Relaxed surfaces of CoNiO2 (R-3m)

Miller indices refer to the conventional cell with roughly a = 3.0 Å, c = 14.6 Å. A slab's termination, or an adsorbate's site, needn't be the most stable one. Unless it was free, the lattice is the bulk crystal's, which may come from another functional.

A (10-14) slab with OH added as an adsorbate (8 Co, 1 H, 8 Ni and 17 O atoms, net moment 9 μB), relaxed in r2SCAN with the first 8 atoms held:
34
Lattice="-5.9378 0 0 -2.9689 -5.928 0 0 0 20.332" pbc="T T F"
Co -7.427 -4.491 5.785
Co -4.461 -4.493 5.784
O -5.941 -2.991 5.781
O -2.973 -2.987 5.786
Ni -4.457 -1.519 5.809
Ni -1.488 -1.52 5.809
O -5.94 -0.034 5.78
O -2.971 -0.037 5.781
O -7.425 -4.467 7.889
O -4.455 -4.466 7.885
Co -5.942 -2.984 7.862
Co -2.97 -2.981 7.86
O -4.461 -1.479 7.855
O -1.484 -1.478 7.854
Ni -2.972 -0.007 7.852
Ni -0.003 -0.006 7.866
O -2.965 -2.979 9.949
O -2.973 -0.006 9.915
O -2.973 -5.926 9.972
Ni -7.433 -4.468 9.977
Ni -4.45 -4.465 9.963
O -5.945 -2.983 9.957
Co -4.466 -1.479 9.963
Co -1.474 -1.473 9.966
Co -5.939 -5.921 12.031
O -7.41 -4.438 12.012
O -4.467 -4.435 11.976
Ni -5.942 -2.959 12.015
Ni -2.976 -2.973 12.003
O -4.444 -1.505 11.982
O -1.513 -1.503 11.993
Co -0.02 -0.012 12.309
O -0.073 -0.089 14.109
H -8.264 -5.615 14.609

A (10-14) slab with OH added as an adsorbate (8 Co, 1 H, 8 Ni and 17 O atoms, net moment 9 μB), relaxed in r2SCAN with the first 8 atoms held:
34
Lattice="-5.9378 0 0 -2.9689 -5.928 0 0 0 20.332" pbc="T T F"
Co -7.427 -4.491 5.785
Co -4.461 -4.493 5.784
O -5.941 -2.991 5.781
O -2.973 -2.987 5.786
Ni -4.457 -1.519 5.809
Ni -1.488 -1.52 5.809
O -5.94 -0.034 5.78
O -2.971 -0.037 5.781
O -7.426 -4.468 7.889
O -4.454 -4.467 7.885
Co -5.942 -2.984 7.86
Co -2.971 -2.982 7.859
O -4.462 -1.479 7.856
O -1.484 -1.477 7.855
Ni -2.972 -0.007 7.852
Ni -0.003 -0.006 7.867
O -2.966 -2.979 9.949
O -2.974 -0.007 9.912
O -2.973 -5.924 9.976
Ni -7.432 -4.467 9.976
Ni -4.451 -4.465 9.963
O -5.944 -2.979 9.955
Co -4.466 -1.478 9.965
Co -1.476 -1.473 9.967
Co -5.937 -5.923 12.03
O -7.404 -4.437 12.009
O -4.47 -4.436 11.977
Ni -5.942 -2.961 12.013
Ni -2.975 -2.977 12.003
O -4.442 -1.505 11.985
O -1.514 -1.504 11.994
Co -0.015 -0.012 12.315
O -0.07 -0.079 14.115
H -8.212 -5.679 14.599

A (10-14) slab with O added as an adsorbate (8 Co, 8 Ni and 17 O atoms, net moment 8 μB), relaxed in r2SCAN with the first 8 atoms held:
33
Lattice="-5.9378 0 0 -2.9689 -5.928 0 0 0 20.332" pbc="T T F"
Co -7.427 -4.491 5.785
Co -4.461 -4.493 5.784
O -5.941 -2.991 5.781
O -2.973 -2.987 5.786
Ni -4.457 -1.519 5.809
Ni -1.488 -1.52 5.809
O -5.94 -0.034 5.78
O -2.971 -0.037 5.781
O -1.489 -1.467 7.84
O -7.422 -4.473 7.899
O -4.455 -4.47 7.883
Co -5.943 -2.98 7.857
Co -2.969 -2.98 7.856
O -4.46 -1.475 7.867
Ni -2.971 -0.009 7.863
Ni -0.003 -0.007 7.862
Ni -4.454 -4.45 9.945
O -2.987 -5.926 9.983
Ni -7.421 -4.468 9.976
O -5.967 -2.966 9.961
O -2.941 -2.97 9.953
Co -4.448 -1.485 9.983
Co -1.475 -1.467 9.956
O -2.947 -0.003 9.975
O -4.454 -4.353 11.941
O -7.42 -4.488 12.038
Ni -5.878 -3.04 12.024
Ni -3.027 -3.042 12.022
Co -8.844 -5.897 12.137
Co -5.995 -5.896 12.141
O -1.484 -1.839 12.053
O -4.449 -1.513 12.056
O -1.483 -0.743 13.088

A (10-14) slab with O added as an adsorbate (8 Co, 8 Ni and 17 O atoms, net moment 8.4 μB), relaxed in r2SCAN with the first 8 atoms held:
33
Lattice="-5.9378 0 0 -2.9689 -5.928 0 0 0 20.332" pbc="T T F"
Co -7.427 -4.491 5.785
Co -4.461 -4.493 5.784
O -5.941 -2.991 5.781
O -2.973 -2.987 5.786
Ni -4.457 -1.519 5.809
Ni -1.488 -1.52 5.809
O -5.94 -0.034 5.78
O -2.971 -0.037 5.781
O -7.433 -4.473 7.886
O -4.449 -4.473 7.886
Co -5.941 -2.985 7.86
Co -2.972 -2.978 7.859
O -4.466 -1.468 7.854
O -1.477 -1.469 7.854
Ni -2.972 -0.006 7.851
Ni -0.003 -0.003 7.866
O -5.941 -2.977 9.945
O -2.972 -2.982 9.946
O -2.972 -0.004 9.913
Ni -7.427 -4.46 9.965
Ni -4.455 -4.46 9.965
Co -4.453 -1.484 9.957
Co -1.49 -1.484 9.956
O -2.972 -5.918 10.079
Co -5.941 -5.914 12.032
O -7.414 -4.42 11.98
O -4.468 -4.42 11.98
Ni -2.972 -2.981 12.009
Ni -5.941 -2.946 12.008
O -4.449 -1.491 11.978
O -1.494 -1.49 11.978
Co -5.941 -0.008 12.219
O -0.003 -0.001 13.818

A (10-14) slab with O added as an adsorbate (8 Co, 8 Ni and 17 O atoms, net moment 9.1 μB), relaxed in r2SCAN with the first 8 atoms held:
33
Lattice="-5.9378 0 0 -2.9689 -5.928 0 0 0 20.332" pbc="T T F"
Co -7.427 -4.491 5.785
Co -4.461 -4.493 5.784
O -5.941 -2.991 5.781
O -2.973 -2.987 5.786
Ni -4.457 -1.519 5.809
Ni -1.488 -1.52 5.809
O -5.94 -0.034 5.78
O -2.971 -0.037 5.781
O -7.426 -4.466 7.887
O -4.455 -4.466 7.887
Co -5.941 -2.986 7.858
Co -2.972 -2.984 7.86
O -4.46 -1.48 7.857
O -1.484 -1.48 7.858
Ni -2.972 -0.008 7.852
Ni -0.003 -0.006 7.867
O -2.972 -2.972 9.95
O -2.972 -0.013 9.906
Ni -7.432 -4.469 9.971
Ni -4.45 -4.469 9.971
O -5.941 -2.974 9.951
Co -4.467 -1.476 9.971
Co -1.477 -1.477 9.971
O -0.003 -0.001 9.967
O -7.405 -4.431 11.976
O -4.477 -4.432 11.976
Ni -5.941 -2.962 12.021
Ni -2.972 -2.989 12.016
O -4.438 -1.506 11.974
O -1.505 -1.504 11.974
Co -2.973 -0.001 12.049
Co -0.004 -0.006 12.351
O -5.941 -0.015 13.972

A (10-14) slab with O2H added as an adsorbate (8 Co, 1 H, 8 Ni and 18 O atoms, net moment 9 μB), relaxed in r2SCAN with the first 8 atoms held:
35
Lattice="-5.9378 0 0 -2.9689 -5.928 0 0 0 20.332" pbc="T T F"
Co -7.427 -4.491 5.785
Co -4.461 -4.493 5.784
O -5.941 -2.991 5.781
O -2.973 -2.987 5.786
Ni -4.457 -1.519 5.809
Ni -1.488 -1.52 5.809
O -5.94 -0.034 5.78
O -2.971 -0.037 5.781
O -7.425 -4.46 7.881
O -4.456 -4.461 7.883
Co -5.94 -2.98 7.857
Co -2.973 -2.977 7.875
O -4.456 -1.484 7.857
O -1.488 -1.485 7.856
Ni -5.941 -0.014 7.861
Ni -2.972 -0.013 7.852
O -5.939 -2.963 9.943
O -5.941 -0.009 9.913
O -2.971 -0.023 9.9
Ni -7.438 -4.47 9.952
Ni -4.443 -4.469 9.957
O -2.972 -2.953 9.988
Co -4.468 -1.479 10.011
Co -1.476 -1.48 10.007
O -7.359 -4.461 11.925
O -4.517 -4.457 11.937
Ni -5.945 -2.975 11.999
O -4.469 -1.49 12.048
O -1.477 -1.487 12.04
Co -2.972 -0.033 12.028
Ni -2.968 -3.068 12.139
Co -2.97 -5.874 12.381
O -2.962 -5.255 14.127
O -2.857 -3.777 14.118
H -3.597 -3.551 14.698

A (10-14) slab with O2H added as an adsorbate (8 Co, 1 H, 8 Ni and 18 O atoms, net moment 9 μB), relaxed in r2SCAN with the first 8 atoms held:
35
Lattice="-5.9378 0 0 -2.9689 -5.928 0 0 0 20.332" pbc="T T F"
Co -7.427 -4.491 5.785
Co -4.461 -4.493 5.784
O -5.941 -2.991 5.781
O -2.973 -2.987 5.786
Ni -4.457 -1.519 5.809
Ni -1.488 -1.52 5.809
O -5.94 -0.034 5.78
O -2.971 -0.037 5.781
Ni -2.972 -5.927 7.857
O -7.421 -4.462 7.89
O -4.461 -4.463 7.891
Co -5.941 -2.989 7.871
Co -2.973 -2.989 7.858
O -4.46 -1.483 7.855
O -1.484 -1.483 7.854
Ni -2.972 -0.004 7.853
O -2.971 -5.924 9.909
O -2.975 -2.986 9.94
Co -1.466 -1.484 9.946
O -2.973 -0.01 9.906
Ni -7.433 -4.47 9.996
Ni -4.449 -4.47 9.998
O -5.941 -2.997 9.99
Co -4.48 -1.484 9.952
O -4.404 -1.491 11.935
O -1.549 -1.486 11.924
Co -5.944 -5.9 12.014
O -7.43 -4.459 12.039
O -4.446 -4.459 12.047
Ni -2.967 -2.976 11.989
Ni -5.945 -2.898 12.145
Co -5.946 -0.055 12.372
O -6.056 -2.166 14.113
O -5.944 -0.683 14.113
H -5.314 -2.383 14.693

A (10-14) slab with O2H added as an adsorbate (8 Co, 1 H, 8 Ni and 18 O atoms, net moment 9 μB), relaxed in r2SCAN with the first 8 atoms held:
35
Lattice="-5.9378 0 0 -2.9689 -5.928 0 0 0 20.332" pbc="T T F"
Co -7.427 -4.491 5.785
Co -4.461 -4.493 5.784
O -5.941 -2.991 5.781
O -2.973 -2.987 5.786
Ni -4.457 -1.519 5.809
Ni -1.488 -1.52 5.809
O -5.94 -0.034 5.78
O -2.971 -0.037 5.781
O -7.424 -4.462 7.893
O -4.455 -4.469 7.88
Co -5.94 -2.986 7.859
Co -2.973 -2.984 7.86
O -4.457 -1.485 7.857
O -1.488 -1.478 7.855
Ni -5.936 -0.008 7.86
Ni -2.976 -0.009 7.86
O -5.938 -2.972 9.948
O -2.971 -2.97 9.946
O -5.938 -0.008 9.93
O -2.985 -0.006 9.929
Ni -7.429 -4.48 9.989
Ni -4.457 -4.47 9.951
Co -4.462 -1.465 9.996
Co -1.485 -1.471 9.953
O -4.464 -4.391 11.934
O -1.501 -1.546 11.943
O -7.421 -4.477 12.017
Ni -5.94 -2.972 12.003
Ni -2.979 -2.982 11.995
O -4.45 -1.481 12.035
Co -5.894 -5.926 12.194
Co -3.038 -5.921 12.312
O -0.562 -0.012 14.098
O -5.008 -5.826 14.166
H -2.235 -0.617 14.782

A (10-14) slab with OH added as an adsorbate (8 Co, 1 H, 8 Ni and 17 O atoms, net moment 8.3 μB), relaxed in r2SCAN with the first 8 atoms held:
34
Lattice="-5.9378 0 0 -2.9689 -5.928 0 0 0 20.332" pbc="T T F"
Co -7.427 -4.491 5.785
Co -4.461 -4.493 5.784
O -5.941 -2.991 5.781
O -2.973 -2.987 5.786
Ni -4.457 -1.519 5.809
Ni -1.488 -1.52 5.809
O -5.94 -0.034 5.78
O -2.971 -0.037 5.781
O -7.422 -4.462 7.886
O -4.459 -4.463 7.888
Co -5.94 -2.984 7.86
Co -2.973 -2.984 7.869
O -4.459 -1.482 7.855
O -1.486 -1.482 7.854
Ni -5.941 -0.008 7.855
Ni -2.972 -0.007 7.854
O -5.941 -0.013 9.908
O -2.973 -0.011 9.905
Ni -7.433 -4.458 9.973
Ni -4.449 -4.456 9.981
O -5.939 -2.976 9.961
O -2.973 -2.975 9.969
Co -4.446 -1.498 9.984
Co -1.499 -1.498 9.974
O -7.389 -4.481 11.982
O -4.491 -4.467 12.002
Ni -5.957 -2.968 12.026
O -4.486 -1.465 12
O -1.459 -1.447 11.98
Co -2.97 -5.898 12.054
Co -2.971 -0.02 12.052
Ni -2.979 -2.976 12.271
O -2.811 -2.998 14.104
H -3.657 -2.97 14.564

A (10-14) slab with O added as an adsorbate (8 Co, 8 Ni and 17 O atoms, net moment 10 μB), relaxed in r2SCAN with the first 8 atoms held:
33
Lattice="-5.9378 0 0 -2.9689 -5.928 0 0 0 20.332" pbc="T T F"
Co -7.427 -4.491 5.785
Co -4.461 -4.493 5.784
O -5.941 -2.991 5.781
O -2.973 -2.987 5.786
Ni -4.457 -1.519 5.809
Ni -1.488 -1.52 5.809
O -5.94 -0.034 5.78
O -2.971 -0.037 5.781
O -7.426 -4.459 7.891
O -4.454 -4.459 7.891
Co -5.94 -2.981 7.859
Co -2.972 -2.977 7.875
O -4.454 -1.481 7.858
O -1.489 -1.481 7.858
Ni -2.972 -0.004 7.854
Ni -0.003 -0.005 7.854
O -5.939 -0.008 9.911
O -2.971 -0.007 9.912
Ni -7.424 -4.459 9.97
Ni -4.454 -4.46 9.97
O -5.939 -2.974 9.963
O -2.971 -2.975 10.022
Co -4.451 -1.489 9.974
Co -1.49 -1.489 9.973
O -7.39 -4.463 11.978
O -4.487 -4.463 11.98
Ni -5.94 -2.959 12.028
O -4.484 -1.451 11.99
O -1.461 -1.45 11.989
Co -2.97 -5.888 12.064
Co -2.972 -0.026 12.076
Ni -2.972 -2.988 12.178
O -2.974 -3.141 13.953

A (10-14) slab with O added as an adsorbate (8 Co, 8 Ni and 17 O atoms, net moment 6.8 μB), relaxed in r2SCAN with the first 8 atoms held:
33
Lattice="-5.9378 0 0 -2.9689 -5.928 0 0 0 20.332" pbc="T T F"
Co -7.427 -4.491 5.785
Co -4.461 -4.493 5.784
O -5.941 -2.991 5.781
O -2.973 -2.987 5.786
Ni -4.457 -1.519 5.809
Ni -1.488 -1.52 5.809
O -5.94 -0.034 5.78
O -2.971 -0.037 5.781
O -7.426 -4.464 7.89
O -4.456 -4.464 7.89
Co -5.941 -2.984 7.861
Co -2.972 -2.981 7.869
O -4.457 -1.48 7.856
O -1.487 -1.48 7.856
Ni -2.972 -0.004 7.856
Ni -0.003 -0.006 7.857
O -5.941 -0.014 9.922
O -2.972 -0.006 9.916
Ni -7.434 -4.454 9.976
Ni -4.447 -4.454 9.976
O -5.941 -2.98 9.965
O -2.972 -2.978 9.986
Co -4.444 -1.498 9.966
Co -1.499 -1.498 9.966
Co -2.972 -5.91 12.046
O -7.402 -4.463 11.998
O -4.479 -4.463 11.998
Ni -5.941 -2.962 12.018
O -4.475 -1.462 11.99
O -1.469 -1.462 11.99
Co -2.972 -0.003 12.043
Ni -2.972 -2.973 12.301
O -2.971 -2.969 14.017

A (10-14) slab with O2H added as an adsorbate (8 Co, 1 H, 8 Ni and 18 O atoms, net moment 9 μB), relaxed in r2SCAN with the first 8 atoms held:
35
Lattice="-5.9378 0 0 -2.9689 -5.928 0 0 0 20.332" pbc="T T F"
Co -7.427 -4.491 5.785
Co -4.461 -4.493 5.784
O -5.941 -2.991 5.781
O -2.973 -2.987 5.786
Ni -4.457 -1.519 5.809
Ni -1.488 -1.52 5.809
O -5.94 -0.034 5.78
O -2.971 -0.037 5.781
O -7.425 -4.459 7.89
O -4.457 -4.463 7.89
Co -5.94 -2.979 7.86
Co -2.973 -2.978 7.871
O -4.456 -1.482 7.855
O -1.486 -1.479 7.856
Ni -5.939 -0.007 7.855
Ni -2.974 -0.006 7.854
O -5.931 -0.006 9.919
O -2.979 -0.006 9.917
Ni -7.429 -4.456 9.973
Ni -4.455 -4.455 9.966
O -5.937 -2.973 9.97
O -2.977 -2.975 10.001
Co -4.45 -1.493 9.987
Co -1.493 -1.487 9.97
Co -5.926 -5.908 12.04
Co -2.991 -5.878 12.043
O -7.398 -4.459 12.012
O -4.486 -4.446 11.994
Ni -5.964 -2.964 12.023
O -1.467 -1.443 12.005
Ni -2.962 -2.982 12.141
O -4.49 -1.449 12.08
H -4.339 -1.77 13.815
O -3 -3.027 14.075
O -4.04 -2.309 14.596

A (10-14) slab with O2H added as an adsorbate (8 Co, 1 H, 8 Ni and 18 O atoms, net moment 8.8 μB), relaxed in r2SCAN with the first 8 atoms held:
35
Lattice="-5.9378 0 0 -2.9689 -5.928 0 0 0 20.332" pbc="T T F"
Co -7.427 -4.491 5.785
Co -4.461 -4.493 5.784
O -5.941 -2.991 5.781
O -2.973 -2.987 5.786
Ni -4.457 -1.519 5.809
Ni -1.488 -1.52 5.809
O -5.94 -0.034 5.78
O -2.971 -0.037 5.781
O -1.485 -1.487 7.847
O -7.422 -4.456 7.876
O -4.459 -4.464 7.889
Co -5.932 -2.983 7.868
Co -2.981 -2.983 7.866
O -4.459 -1.482 7.851
Ni -5.94 -0.01 7.854
Ni -2.973 -0.011 7.855
Ni -7.427 -4.457 9.949
O -2.982 -2.975 9.946
O -5.939 -0.017 9.891
O -2.974 -0.017 9.895
Ni -4.454 -4.452 10.006
O -5.927 -2.976 9.967
Co -4.452 -1.511 10.029
Co -1.49 -1.512 9.961
O -7.416 -4.527 11.921
O -1.476 -1.419 11.945
Co -2.969 -5.915 12.027
O -4.47 -4.477 12.035
O -4.47 -1.482 12.049
Co -2.975 -0.019 12.036
Ni -6.01 -2.991 12.174
Ni -2.91 -2.989 12.261
O -6.804 -3.109 14.095
O -2.345 -3.019 14.089
H -6.593 -2.374 14.686

A (10-14) slab (8 Co, 8 Ni and 16 O atoms, net moment 8 μB), relaxed in r2SCAN with the first 8 atoms held:
32
Lattice="-5.9378 0 0 -2.9689 -5.928 0 0 0 20.332" pbc="T T F"
Co -7.427 -4.491 5.785
Co -4.461 -4.493 5.784
O -5.941 -2.991 5.781
O -2.973 -2.987 5.786
Ni -4.457 -1.519 5.809
Ni -1.488 -1.52 5.809
O -5.94 -0.034 5.78
O -2.971 -0.037 5.781
O -7.425 -4.462 7.894
O -4.457 -4.463 7.893
Co -5.941 -2.977 7.86
Co -2.972 -2.977 7.861
O -4.457 -1.475 7.854
O -1.487 -1.475 7.856
Ni -2.972 -0.005 7.857
Ni -0.003 -0.004 7.856
O -5.942 -5.92 9.938
O -2.971 -5.92 9.937
Ni -7.425 -4.45 9.974
Ni -4.457 -4.451 9.974
O -5.939 -2.978 9.975
O -2.973 -2.979 9.974
Co -4.457 -1.479 9.969
Co -1.487 -1.479 9.969
Co -5.942 -5.891 12.045
Co -2.971 -5.891 12.044
O -7.425 -4.417 12.049
O -4.457 -4.419 12.05
Ni -5.941 -2.937 12.021
Ni -2.972 -2.937 12.021
O -4.456 -1.465 12.047
O -1.488 -1.466 12.044
